Relaxed structures from a DFT study of these cases:
- a layer of atomic O on the Si-terminated tetragonal WSi2(112) surface; 4.8 O atoms/nm²
- subsurface interstitial O under the Si-terminated tetragonal WSi2(112) surface
- inward diffusion of O at the Si-terminated tetragonal WSi2(112) surface
- outward diffusion of O at the Si-terminated tetragonal WSi2(112) surface
- the transition state for diffusion of O into the Si-terminated tetragonal WSi2(112) surface

They can include metastable forms, forms that only their symmetry keeps from distorting, and reference structures, such as a clean host or a free molecule. Many lattices were held, and may come from another functional. Learned potentials proposed many of the starting structures, and made any amorphous part.

A slab (4 O, 48 Si and 20 W atoms), relaxed in rev-vdW-DF2 with the first 20 atoms held:
72
Lattice="9.1245 0 0 -4.5622 9.0855 0 0 0 24" pbc="T T F"
Si 2.281 3.577 5.5
Si 6.843 3.577 5.5
Si -2.281 8.12 5.5
Si 2.281 8.12 5.5
Si 0 2.423 6.17
Si 4.562 2.423 6.17
Si 0 6.966 6.17
Si 4.562 6.966 6.17
W 2.281 1.302 6.821
W 6.843 1.302 6.821
W -2.281 5.844 6.821
W 2.281 5.844 6.821
Si 0 0.18 7.473
Si 4.562 0.18 7.473
Si 0 4.723 7.473
Si 4.562 4.723 7.473
Si 2.281 3.569 8.143
Si 6.843 3.569 8.143
Si -2.281 8.111 8.143
Si 2.281 8.111 8.143
W 0 2.438 8.809
W 4.562 2.438 8.809
W 0 6.981 8.809
W 4.562 6.981 8.809
Si 2.281 1.299 9.415
Si 6.843 1.299 9.415
Si -2.281 5.842 9.415
Si 2.281 5.842 9.415
Si 0.001 0.157 10.127
Si 4.563 0.157 10.127
Si 0.001 4.699 10.127
Si 4.563 4.699 10.127
W 2.28 3.573 10.769
W 6.843 3.573 10.769
W -2.282 8.115 10.769
W 2.28 8.115 10.769
Si 0.002 2.443 11.415
Si 4.564 2.443 11.415
Si 0.002 6.986 11.415
Si 4.564 6.986 11.415
Si 2.282 1.304 12.096
Si 6.844 1.304 12.096
Si -2.28 5.847 12.096
Si 2.282 5.847 12.096
W -0.001 0.171 12.754
W 4.561 0.171 12.754
W -0.001 4.714 12.754
W 4.561 4.714 12.754
Si 2.285 3.596 13.386
Si 6.847 3.596 13.386
Si -2.277 8.139 13.386
Si 2.285 8.139 13.386
Si -0.025 2.435 13.996
Si 4.537 2.436 13.996
Si -0.025 6.978 13.996
Si 4.537 6.978 13.996
W 2.29 1.287 14.674
W 6.852 1.287 14.674
W -2.272 5.83 14.674
W 2.29 5.83 14.674
Si -0.02 0.579 15.577
Si 4.542 0.578 15.576
Si -0.02 5.121 15.577
Si 4.542 5.121 15.576
Si 1.915 3.47 15.898
Si 6.477 3.47 15.898
Si -2.648 8.013 15.898
Si 1.915 8.013 15.898
O 0.405 3.836 16.625
O 4.967 3.836 16.625
O -4.158 8.379 16.625
O 0.405 8.379 16.625

A slab (4 O, 48 Si and 20 W atoms), relaxed in rev-vdW-DF2 with the first 20 atoms held:
72
Lattice="9.1245 0 0 -4.5622 9.0855 0 0 0 24" pbc="T T F"
Si 2.281 3.577 5.5
Si 6.843 3.577 5.5
Si -2.281 8.12 5.5
Si 2.281 8.12 5.5
Si 0 2.423 6.17
Si 4.562 2.423 6.17
Si 0 6.966 6.17
Si 4.562 6.966 6.17
W 2.281 1.302 6.821
W 6.843 1.302 6.821
W -2.281 5.844 6.821
W 2.281 5.844 6.821
Si 0 0.18 7.473
Si 4.562 0.18 7.473
Si 0 4.723 7.473
Si 4.562 4.723 7.473
Si 2.281 3.569 8.143
Si 6.843 3.569 8.143
Si -2.281 8.111 8.143
Si 2.281 8.111 8.143
W 0 2.438 8.809
W 4.562 2.438 8.809
W 0.001 6.981 8.809
W 4.563 6.981 8.809
Si 2.28 1.299 9.415
Si 6.843 1.299 9.415
Si -2.281 5.842 9.415
Si 2.281 5.842 9.415
Si 0.001 0.156 10.126
Si 4.563 0.156 10.126
Si 0.001 4.699 10.126
Si 4.563 4.699 10.126
W 2.28 3.572 10.77
W 6.842 3.572 10.77
W -2.279 8.115 10.77
W 2.283 8.115 10.77
Si 0.001 2.443 11.416
Si 4.563 2.443 11.416
Si -0.002 6.985 11.416
Si 4.56 6.985 11.416
Si 2.276 1.304 12.096
Si 6.838 1.304 12.096
Si -2.276 5.846 12.096
Si 2.286 5.846 12.096
W 0.003 0.17 12.754
W 4.565 0.17 12.754
W -0.003 4.713 12.754
W 4.559 4.713 12.754
Si 2.291 3.597 13.387
Si 6.853 3.597 13.387
Si -2.292 8.139 13.387
Si 2.27 8.139 13.387
Si -0.042 2.437 13.996
Si 4.52 2.437 13.996
Si 0.042 6.98 13.995
Si 4.604 6.98 13.995
W 2.264 1.29 14.674
W 6.826 1.29 14.674
W -2.263 5.833 14.674
W 2.299 5.833 14.674
Si 0 0.579 15.576
Si 4.563 0.579 15.576
Si 0 5.122 15.576
Si 4.562 5.122 15.576
Si 1.927 3.479 15.901
Si 6.489 3.479 15.901
Si -1.927 8.021 15.902
Si 2.636 8.021 15.902
O 0.418 3.842 16.633
O 4.98 3.842 16.633
O -0.418 8.385 16.634
O 4.144 8.385 16.634

A slab (4 O, 48 Si and 20 W atoms), relaxed in rev-vdW-DF2 with the first 20 atoms held:
72
Lattice="9.1245 0 0 -4.5622 9.0855 0 0 0 24" pbc="T T F"
Si 2.281 3.577 5.5
Si 6.843 3.577 5.5
Si -2.281 8.12 5.5
Si 2.281 8.12 5.5
Si 0 2.423 6.17
Si 4.562 2.423 6.17
Si 0 6.966 6.17
Si 4.562 6.966 6.17
W 2.281 1.302 6.821
W 6.843 1.302 6.821
W -2.281 5.844 6.821
W 2.281 5.844 6.821
Si 0 0.18 7.473
Si 4.562 0.18 7.473
Si 0 4.723 7.473
Si 4.562 4.723 7.473
Si 2.281 3.569 8.143
Si 6.843 3.569 8.143
Si -2.281 8.111 8.143
Si 2.281 8.111 8.143
W -0.002 2.439 8.816
W 4.564 2.439 8.816
W 0 6.983 8.817
W 4.566 6.981 8.82
Si 2.282 1.298 9.407
Si 6.841 1.302 9.417
Si -2.284 5.843 9.417
Si 2.281 5.845 9.413
Si 0.001 0.154 10.109
Si 4.563 0.155 10.125
Si -0.002 4.697 10.125
Si 4.564 4.7 10.124
W 2.281 3.576 10.759
W 6.845 3.572 10.782
W -2.284 8.117 10.781
W 2.285 8.113 10.768
Si -0.004 2.44 11.429
Si 4.56 2.453 11.421
Si -0.009 6.975 11.417
Si 4.563 6.995 11.449
Si 2.282 1.305 12.071
Si 6.846 1.3 12.105
Si -2.292 5.848 12.106
Si 2.285 5.836 12.083
W -0.011 0.182 12.749
W 4.572 0.161 12.761
W -0.007 4.697 12.773
W 4.565 4.716 12.786
Si 2.265 3.577 13.343
Si 6.844 3.577 13.379
Si -2.251 8.139 13.414
Si 2.25 8.116 13.35
Si 4.576 2.439 13.993
Si 0.005 6.965 13.99
Si 0.02 2.394 14.103
Si 4.542 7.052 14.144
W 2.315 1.346 14.616
W 6.819 1.28 14.714
W -2.32 5.834 14.688
W 2.228 5.788 14.666
Si -0.08 0.191 15.347
Si 4.525 0.534 15.542
Si 4.559 5.042 15.541
Si -0.017 5.087 15.553
Si 2.576 7.953 15.808
Si 2.6 3.493 15.87
Si 7.15 3.479 15.895
Si -2.062 7.866 16.052
O 1.363 0.076 16.312
O -0.465 3.83 16.632
O -0.59 8.417 16.643
O 4.089 3.831 16.657

A slab (4 O, 48 Si and 20 W atoms), relaxed in rev-vdW-DF2 with the first 20 atoms held:
72
Lattice="9.1245 0 0 -4.5622 9.0855 0 0 0 24" pbc="T T F"
Si 2.281 3.577 5.5
Si 6.843 3.577 5.5
Si -2.281 8.12 5.5
Si 2.281 8.12 5.5
Si 0 2.423 6.17
Si 4.562 2.423 6.17
Si 0 6.966 6.17
Si 4.562 6.966 6.17
W 2.281 1.302 6.821
W 6.843 1.302 6.821
W -2.281 5.844 6.821
W 2.281 5.844 6.821
Si 0 0.18 7.473
Si 4.562 0.18 7.473
Si 0 4.723 7.473
Si 4.562 4.723 7.473
Si 2.281 3.569 8.143
Si 6.843 3.569 8.143
Si -2.281 8.111 8.143
Si 2.281 8.111 8.143
W -0.001 2.44 8.814
W 4.565 2.44 8.814
W 0.001 6.982 8.81
W 4.562 6.978 8.819
Si 2.282 1.303 9.409
Si 6.841 1.301 9.415
Si -2.283 5.84 9.412
Si 2.282 5.844 9.42
Si -0.003 0.152 10.109
Si 4.563 0.159 10.127
Si 0.002 4.698 10.124
Si 4.565 4.696 10.129
W 2.285 3.575 10.765
W 6.843 3.577 10.781
W -2.283 8.114 10.754
W 2.282 8.11 10.773
Si -0.005 2.442 11.426
Si 4.563 2.461 11.432
Si -0.003 6.978 11.413
Si 4.558 6.986 11.461
Si 2.279 1.299 12.07
Si 6.841 1.316 12.102
Si -2.289 5.843 12.076
Si 2.292 5.836 12.11
W -0.016 0.166 12.733
W 4.573 0.173 12.751
W 0.009 4.699 12.762
W 4.553 4.715 12.828
Si -2.286 8.116 13.327
Si 2.268 3.575 13.368
Si 6.864 3.608 13.441
Si 2.261 8.115 13.353
Si -0.004 2.394 14.035
Si 4.565 2.444 14.008
Si 0.014 6.974 13.993
Si 4.583 7.008 14.229
W 2.251 1.259 14.619
W -2.238 5.905 14.618
W 6.813 1.3 14.683
W 2.238 5.796 14.701
Si 0.022 0.29 15.377
Si -0.045 5.065 15.539
Si 4.554 0.602 15.573
Si 4.379 4.81 15.663
Si 2.664 8.011 15.799
Si 2.317 3.372 15.897
Si -1.904 8.058 15.85
Si 7.053 3.344 16.047
O 5.983 4.692 16.294
O -0.43 8.426 16.649
O -0.595 3.873 16.658
O 3.72 3.695 16.778

A slab (4 O, 48 Si and 20 W atoms), relaxed in rev-vdW-DF2 with the first 20 atoms held:
72
Lattice="9.1245 0 0 -4.5622 9.0855 0 0 0 24" pbc="T T F"
Si 2.281 3.577 5.5
Si 6.843 3.577 5.5
Si -2.281 8.12 5.5
Si 2.281 8.12 5.5
Si 0 2.423 6.17
Si 4.562 2.423 6.17
Si 0 6.966 6.17
Si 4.562 6.966 6.17
W 2.281 1.302 6.821
W 6.843 1.302 6.821
W -2.281 5.844 6.821
W 2.281 5.844 6.821
Si 0 0.18 7.473
Si 4.562 0.18 7.473
Si 0 4.723 7.473
Si 4.562 4.723 7.473
Si 2.281 3.569 8.143
Si 6.843 3.569 8.143
Si -2.281 8.111 8.143
Si 2.281 8.111 8.143
W 0 2.441 8.814
W 4.563 2.441 8.817
W 0 6.982 8.812
W 4.564 6.98 8.817
Si 2.281 1.3 9.41
Si 6.842 1.304 9.416
Si -2.284 5.841 9.419
Si 2.281 5.843 9.414
Si 0 0.157 10.104
Si 4.563 0.157 10.119
Si -0.002 4.696 10.127
Si 4.565 4.699 10.127
W 2.277 3.575 10.769
W 6.847 3.573 10.796
W -2.28 8.115 10.771
W 2.284 8.118 10.764
Si -0.005 2.448 11.435
Si 4.56 2.458 11.425
Si -0.005 6.971 11.408
Si 4.562 6.99 11.445
Si 2.278 1.305 12.072
Si 6.843 1.309 12.103
Si -2.295 5.83 12.11
Si 2.296 5.842 12.083
W -0.014 0.185 12.731
W 4.569 0.162 12.752
W -0.002 4.713 12.778
W 4.567 4.716 12.777
Si 2.263 3.588 13.368
Si -2.278 8.131 13.355
Si 2.265 8.14 13.355
Si 6.865 3.578 13.467
Si 4.582 2.424 13.989
Si 0.019 6.993 13.987
Si -0.007 2.398 14.085
Si 4.574 7.078 14.133
W 2.281 1.294 14.621
W 6.796 1.275 14.737
W -2.305 5.835 14.701
W 2.287 5.837 14.651
Si 0.068 0.266 15.37
Si 4.515 0.517 15.526
Si 0.098 5.146 15.513
Si 4.556 5.06 15.516
Si 2.628 8.031 15.812
Si 2.603 3.454 15.869
Si -1.993 8.022 15.892
Si 7.218 3.793 16.132
O 6.667 2.352 16.576
O 4.111 3.815 16.596
O -0.324 3.976 16.683
O -0.506 8.395 16.655

A slab (4 O, 48 Si and 20 W atoms), relaxed in rev-vdW-DF2 with the first 20 atoms held:
72
Lattice="9.1245 0 0 -4.5622 9.0855 0 0 0 24" pbc="T T F"
Si 2.281 3.577 5.5
Si 6.843 3.577 5.5
Si -2.281 8.12 5.5
Si 2.281 8.12 5.5
Si 0 2.423 6.17
Si 4.562 2.423 6.17
Si 0 6.966 6.17
Si 4.562 6.966 6.17
W 2.281 1.302 6.821
W 6.843 1.302 6.821
W -2.281 5.844 6.821
W 2.281 5.844 6.821
Si 0 0.18 7.473
Si 4.562 0.18 7.473
Si 0 4.723 7.473
Si 4.562 4.723 7.473
Si 2.281 3.569 8.143
Si 6.843 3.569 8.143
Si -2.281 8.111 8.143
Si 2.281 8.111 8.143
W -0.001 2.439 8.806
W 4.563 2.436 8.809
W 0.001 6.98 8.804
W 4.561 6.979 8.809
Si 2.282 1.299 9.413
Si 6.842 1.297 9.413
Si -2.282 5.843 9.413
Si 2.278 5.84 9.421
Si 4.562 0.149 10.125
Si 0.004 0.153 10.109
Si 0.005 4.707 10.136
Si 4.559 4.697 10.127
W -2.282 8.113 10.748
W 2.286 3.568 10.772
W 6.841 3.564 10.759
W 2.285 8.113 10.761
Si 0.01 2.445 11.421
Si 4.551 2.443 11.424
Si 4.553 6.99 11.449
Si -0.009 6.978 11.455
Si 2.288 1.312 12.086
Si 6.852 1.297 12.089
Si -2.296 5.838 12.072
Si 2.277 5.824 12.103
W 0.015 0.18 12.729
W 0.006 4.699 12.712
W 4.566 0.146 12.756
W 4.54 4.706 12.756
Si 6.848 3.594 13.35
Si -2.265 8.095 13.34
Si 2.222 8.111 13.347
Si 2.262 3.611 13.617
Si 0.053 2.394 14.043
Si 4.608 2.422 13.971
Si 0.002 6.8 14.144
Si 4.585 7.053 14.14
W -2.396 5.823 14.615
W 2.347 1.228 14.662
W 6.871 1.319 14.657
W 2.319 5.897 14.688
Si 0.118 0.313 15.384
Si 4.667 0.476 15.494
Si 4.535 4.983 15.551
Si -1.774 3.629 15.777
Si -1.861 7.911 15.837
Si 2.72 8.106 15.761
Si 2.965 2.774 16.42
Si 1.115 4.609 16.429
O 4.415 3.591 16.541
O -0.377 8.34 16.594
O -0.396 4.004 16.679
O 1.977 3.616 17.467

A slab (4 O, 48 Si and 20 W atoms), relaxed in rev-vdW-DF2 with the first 20 atoms held:
72
Lattice="9.1245 0 0 -4.5622 9.0855 0 0 0 24" pbc="T T F"
Si 2.281 3.577 5.5
Si 6.843 3.577 5.5
Si -2.281 8.12 5.5
Si 2.281 8.12 5.5
Si 0 2.423 6.17
Si 4.562 2.423 6.17
Si 0 6.966 6.17
Si 4.562 6.966 6.17
W 2.281 1.302 6.821
W 6.843 1.302 6.821
W -2.281 5.844 6.821
W 2.281 5.844 6.821
Si 0 0.18 7.473
Si 4.562 0.18 7.473
Si 0 4.723 7.473
Si 4.562 4.723 7.473
Si 2.281 3.569 8.143
Si 6.843 3.569 8.143
Si -2.281 8.111 8.143
Si 2.281 8.111 8.143
W 0.001 2.438 8.815
W 4.564 2.438 8.812
W 0.001 6.983 8.811
W 4.561 6.98 8.813
Si 2.283 1.299 9.415
Si 6.841 1.298 9.412
Si -2.282 5.845 9.413
Si 2.281 5.843 9.416
Si 0.001 0.151 10.111
Si 4.561 0.156 10.133
Si 0.002 4.699 10.124
Si 4.563 4.699 10.121
W 2.279 3.573 10.768
W 6.85 3.571 10.763
W -2.292 8.114 10.767
W 2.289 8.115 10.774
Si 0.002 2.446 11.431
Si 4.559 2.447 11.43
Si -0.003 6.981 11.418
Si 4.56 6.994 11.443
Si 2.289 1.3 12.091
Si 6.85 1.305 12.082
Si -2.287 5.842 12.08
Si 2.283 5.846 12.098
W 4.556 0.165 12.729
W -0.001 0.179 12.779
W 0.014 4.71 12.763
W 4.557 4.702 12.765
Si 6.839 3.57 13.344
Si 2.284 3.582 13.364
Si -2.255 8.131 13.405
Si 2.247 8.144 13.39
Si 4.61 2.368 14.038
Si -0.029 6.987 14.009
Si 0.023 2.407 14.081
Si 4.54 7.011 14.063
W -2.314 5.797 14.634
W 2.288 1.318 14.661
W 6.878 1.318 14.653
W 2.253 5.823 14.688
Si 0.017 0.228 15.454
Si 4.57 5.023 15.505
Si -0.02 5.138 15.571
Si 2.582 3.494 15.875
Si 7.201 3.514 15.859
Si 2.441 8.027 15.879
Si 4.086 0.345 16.021
Si -2.509 7.891 15.963
O 5.759 0.194 16.272
O 4.115 3.784 16.602
O -0.44 3.869 16.647
O -1.188 8.284 17.004

A slab (4 O, 48 Si and 20 W atoms), relaxed in rev-vdW-DF2 with the first 20 atoms held:
72
Lattice="9.1245 0 0 -4.5622 9.0855 0 0 0 24" pbc="T T F"
Si 2.281 3.577 5.5
Si 6.843 3.577 5.5
Si -2.281 8.12 5.5
Si 2.281 8.12 5.5
Si 0 2.423 6.17
Si 4.562 2.423 6.17
Si 0 6.966 6.17
Si 4.562 6.966 6.17
W 2.281 1.302 6.821
W 6.843 1.302 6.821
W -2.281 5.844 6.821
W 2.281 5.844 6.821
Si 0 0.18 7.473
Si 4.562 0.18 7.473
Si 0 4.723 7.473
Si 4.562 4.723 7.473
Si 2.281 3.569 8.143
Si 6.843 3.569 8.143
Si -2.281 8.111 8.143
Si 2.281 8.111 8.143
W -0.001 2.442 8.825
W 4.563 2.439 8.816
W 0.001 6.98 8.817
W 4.563 6.981 8.824
Si 2.282 1.298 9.41
Si 6.843 1.305 9.419
Si -2.279 5.844 9.421
Si 2.277 5.842 9.412
Si 0.004 0.157 10.116
Si 4.571 0.154 10.126
Si -0.008 4.696 10.135
Si 4.563 4.699 10.094
W 2.293 3.578 10.771
W 6.824 3.585 10.799
W -2.281 8.11 10.766
W 2.297 8.104 10.774
Si -0.01 2.45 11.439
Si 4.566 2.464 11.402
Si -0.006 6.969 11.421
Si 4.569 6.991 11.455
Si 2.289 1.297 12.084
Si 6.862 1.317 12.103
Si -2.289 5.843 12.112
Si 2.285 5.827 12.077
W 4.583 0.144 12.727
W 0.019 0.176 12.746
W -0.009 4.706 12.773
W 4.568 4.729 12.858
Si 2.275 8.093 13.347
Si 2.195 3.548 13.352
Si -2.255 8.149 13.357
Si 6.863 3.619 13.58
Si 4.625 2.347 13.891
Si 0.054 6.973 14.032
Si 0.023 2.393 14.075
Si 4.645 7.08 14.188
W 2.293 5.769 14.627
W 6.849 1.224 14.667
W 2.361 1.33 14.663
W -2.226 5.962 14.69
O 4.146 4.492 15.002
Si 0.109 0.333 15.398
Si 4.629 0.617 15.644
Si -0.006 5.015 15.56
Si 2.764 7.95 15.769
Si -1.857 8.109 15.876
Si 2.931 3.475 16.007
Si 7.123 3.108 16.262
Si 5.353 4.704 16.344
O -0.415 3.675 16.541
O -0.402 8.452 16.712
O 4.048 3.989 17.236

A slab (4 O, 48 Si and 20 W atoms), relaxed in rev-vdW-DF2 with the first 20 atoms held:
72
Lattice="9.1245 0 0 -4.5622 9.0855 0 0 0 24" pbc="T T F"
Si 2.281 3.577 5.5
Si 6.843 3.577 5.5
Si -2.281 8.12 5.5
Si 2.281 8.12 5.5
Si 0 2.423 6.17
Si 4.562 2.423 6.17
Si 0 6.966 6.17
Si 4.562 6.966 6.17
W 2.281 1.302 6.821
W 6.843 1.302 6.821
W -2.281 5.844 6.821
W 2.281 5.844 6.821
Si 0 0.18 7.473
Si 4.562 0.18 7.473
Si 0 4.723 7.473
Si 4.562 4.723 7.473
Si 2.281 3.569 8.143
Si 6.843 3.569 8.143
Si -2.281 8.111 8.143
Si 2.281 8.111 8.143
W 0 2.441 8.816
W 4.563 2.441 8.819
W -0.001 6.983 8.811
W 4.564 6.981 8.818
Si 2.282 1.3 9.415
Si 6.842 1.303 9.417
Si -2.281 5.843 9.421
Si 2.278 5.842 9.417
Si 0.003 0.155 10.108
Si 4.565 0.157 10.125
Si -0.001 4.701 10.132
Si 4.56 4.696 10.106
W 2.288 3.576 10.77
W 6.835 3.578 10.777
W -2.286 8.107 10.771
W 2.293 8.108 10.759
Si -0.002 2.438 11.431
Si 4.558 2.461 11.448
Si -0.005 6.977 11.417
Si 4.563 6.984 11.453
Si 2.287 1.297 12.089
Si 6.848 1.298 12.093
Si 2.282 5.846 12.101
Si -2.288 5.85 12.122
W 4.573 0.139 12.734
W 0.001 0.165 12.733
W -0.002 4.707 12.756
W 4.568 4.724 12.821
Si 2.276 8.123 13.349
Si 2.223 3.591 13.375
Si 6.874 3.591 13.381
Si -2.281 8.125 13.374
Si 4.623 2.36 14.02
Si 0.016 6.971 14.001
Si 0.036 2.386 14.07
Si 4.585 7.013 14.217
W 2.32 1.294 14.639
W 6.851 1.278 14.676
W -2.252 5.86 14.729
W 2.228 5.863 14.686
O 4.506 3.843 14.868
Si 0.095 0.261 15.38
Si 4.596 0.581 15.625
Si 0.032 5.132 15.628
Si 2.654 8.05 15.794
Si 2.704 3.516 15.929
Si 7.245 3.463 15.905
Si -1.911 8.052 15.89
Si 4.562 5.164 16.002
O -0.354 3.783 16.615
O -0.43 8.41 16.683
O 3.807 4.104 17.136

A slab (4 O, 48 Si and 20 W atoms), relaxed in rev-vdW-DF2 with the first 20 atoms held:
72
Lattice="9.1245 0 0 -4.5622 9.0855 0 0 0 24" pbc="T T F"
Si 2.281 3.577 5.5
Si 6.843 3.577 5.5
Si -2.281 8.12 5.5
Si 2.281 8.12 5.5
Si 0 2.423 6.17
Si 4.562 2.423 6.17
Si 0 6.966 6.17
Si 4.562 6.966 6.17
W 2.281 1.302 6.821
W 6.843 1.302 6.821
W -2.281 5.844 6.821
W 2.281 5.844 6.821
Si 0 0.18 7.473
Si 4.562 0.18 7.473
Si 0 4.723 7.473
Si 4.562 4.723 7.473
Si 2.281 3.569 8.143
Si 6.843 3.569 8.143
Si -2.281 8.111 8.143
Si 2.281 8.111 8.143
W 0 2.441 8.812
W 4.563 2.441 8.818
W 0 6.984 8.817
W 4.563 6.982 8.819
Si 2.278 1.3 9.411
Si 6.844 1.303 9.419
Si -2.283 5.844 9.421
Si 2.28 5.845 9.418
Si 4.562 0.149 10.099
Si 0.001 0.156 10.115
Si -0.002 4.702 10.128
Si 4.564 4.699 10.125
W 2.286 3.57 10.758
W 6.838 3.568 10.773
W -2.272 8.119 10.768
W 2.274 8.118 10.762
Si 4.559 2.449 11.441
Si -0.003 2.451 11.434
Si -0.006 6.987 11.46
Si 4.561 6.986 11.454
Si 2.279 1.312 12.076
Si 6.852 1.319 12.117
Si -2.289 5.839 12.11
Si 2.28 5.832 12.089
W -0.006 0.178 12.741
W 4.57 0.171 12.8
W -0.005 4.684 12.754
W 4.567 4.701 12.787
Si 2.294 8.116 13.329
Si 2.277 3.586 13.357
Si 6.83 3.59 13.39
Si -2.293 8.129 13.373
Si -0.001 2.418 14.077
Si 4.594 2.4 14.078
Si -0.002 6.917 14.094
Si 4.577 7.053 14.152
W 2.242 1.339 14.618
W 6.866 1.329 14.716
W -2.291 5.841 14.685
W 2.272 5.802 14.661
O 0.088 8.433 14.842
Si 0.062 0.304 15.418
Si 4.584 5.009 15.523
Si 0.032 5.095 15.607
Si 2.677 8.023 15.784
Si 2.578 3.472 15.86
Si 7.2 3.51 15.903
Si 4.357 0.625 15.957
Si -2.145 8.063 15.977
O 4.099 3.773 16.611
O -0.426 3.844 16.675
O -0.971 8.639 17.087

A slab (4 O, 48 Si and 20 W atoms), relaxed in rev-vdW-DF2 with the first 20 atoms held:
72
Lattice="9.1245 0 0 -4.5622 9.0855 0 0 0 24" pbc="T T F"
Si 2.281 3.577 5.5
Si 6.843 3.577 5.5
Si -2.281 8.12 5.5
Si 2.281 8.12 5.5
Si 0 2.423 6.17
Si 4.562 2.423 6.17
Si 0 6.966 6.17
Si 4.562 6.966 6.17
W 2.281 1.302 6.821
W 6.843 1.302 6.821
W -2.281 5.844 6.821
W 2.281 5.844 6.821
Si 0 0.18 7.473
Si 4.562 0.18 7.473
Si 0 4.723 7.473
Si 4.562 4.723 7.473
Si 2.281 3.569 8.143
Si 6.843 3.569 8.143
Si -2.281 8.111 8.143
Si 2.281 8.111 8.143
W 0.001 2.441 8.838
W 4.562 2.444 8.838
W 0 6.979 8.836
W 4.56 6.984 8.821
Si -2.314 5.84 9.342
Si 2.283 1.31 9.417
Si 6.84 1.291 9.407
Si 2.287 5.843 9.419
Si 0.009 0.165 10.126
Si 4.553 0.165 10.129
Si 0.028 4.681 10.113
Si 4.573 4.707 10.147
W 6.849 3.55 10.792
W 2.277 3.587 10.825
W -2.266 8.119 10.795
W 2.274 8.126 10.783
Si 4.552 2.427 11.447
Si 0.079 7.019 11.436
Si 4.49 7.038 11.417
Si -0.011 2.422 11.456
Si -2.001 5.816 11.764
Si 2.263 1.301 12.115
Si 6.83 1.283 12.123
Si 2.306 5.843 12.149
W -0.027 0.158 12.795
W 4.562 0.152 12.785
W 4.513 4.587 12.798
W -0.022 4.692 12.827
O 5.95 6.013 12.963
Si 6.848 3.512 13.406
Si 2.235 3.576 13.448
Si 2.266 8.113 13.405
Si -2.29 8.204 13.428
Si 4.54 2.392 14.035
Si -0.039 6.965 14.024
Si -0.014 2.391 14.08
Si 4.467 7.279 14.61
W 2.243 1.295 14.705
W 6.773 1.28 14.748
W 2.227 5.819 14.733
W -2.411 5.793 14.823
Si -0.032 0.388 15.52
Si 4.511 0.576 15.634
Si 4.478 5.029 15.629
Si -0.02 5.065 15.579
Si 2.398 8.053 15.929
Si 2.531 3.429 15.974
Si 7.13 3.459 15.975
Si -1.98 8.012 15.963
O -0.472 3.826 16.681
O 4.032 3.796 16.722
O -0.467 8.374 16.688

A slab (4 O, 48 Si and 20 W atoms), relaxed in rev-vdW-DF2 with the first 20 atoms held:
72
Lattice="9.1245 0 0 -4.5622 9.0855 0 0 0 24" pbc="T T F"
Si 2.281 3.577 5.5
Si 6.843 3.577 5.5
Si -2.281 8.12 5.5
Si 2.281 8.12 5.5
Si 0 2.423 6.17
Si 4.562 2.423 6.17
Si 0 6.966 6.17
Si 4.562 6.966 6.17
W 2.281 1.302 6.821
W 6.843 1.302 6.821
W -2.281 5.844 6.821
W 2.281 5.844 6.821
Si 0 0.18 7.473
Si 4.562 0.18 7.473
Si 0 4.723 7.473
Si 4.562 4.723 7.473
Si 2.281 3.569 8.143
Si 6.843 3.569 8.143
Si -2.281 8.111 8.143
Si 2.281 8.111 8.143
W 4.555 2.424 8.832
W 0.008 6.99 8.82
W 4.552 6.982 8.813
W 0.003 2.436 8.865
Si 2.289 1.299 9.426
Si 6.857 1.278 9.41
Si -2.287 5.845 9.406
Si 2.28 5.835 9.419
Si 0.008 0.118 10.097
Si 4.574 0.139 10.133
Si -0.006 4.735 10.129
Si 4.557 4.714 10.116
W 6.735 3.582 10.638
W 2.273 3.566 10.81
W -2.264 8.114 10.784
W 2.322 8.087 10.779
Si 0.104 2.308 11.429
Si 4.562 2.435 11.439
Si 0.034 6.963 11.45
Si 4.599 6.987 11.456
Si 6.784 1.184 12.075
Si 2.338 1.284 12.139
Si -2.246 5.861 12.086
Si 2.346 5.851 12.115
O -1.112 3.379 12.284
W 4.58 0.142 12.787
W 0.032 0.187 12.776
W 4.634 4.685 12.788
W 0.192 4.837 12.893
Si 2.34 3.571 13.419
Si -2.234 8.103 13.389
Si 2.317 8.118 13.406
Si 6.747 3.529 13.563
Si 4.608 2.379 14.007
Si 0.093 7.008 14.07
Si 4.638 7.028 14.144
Si 0.155 2.338 14.322
W 2.382 1.25 14.711
W 6.885 1.287 14.705
W -2.226 5.808 14.684
W 2.348 5.816 14.735
Si 0.157 0.192 15.451
Si 4.649 0.546 15.637
Si 4.669 5.045 15.575
Si 0.096 5.099 15.606
Si 2.715 3.431 15.938
Si -1.838 7.966 15.923
Si 2.727 8.023 15.87
Si 7.299 3.457 15.968
O 4.242 3.778 16.64
O -0.341 3.859 16.719
O -0.356 8.363 16.701
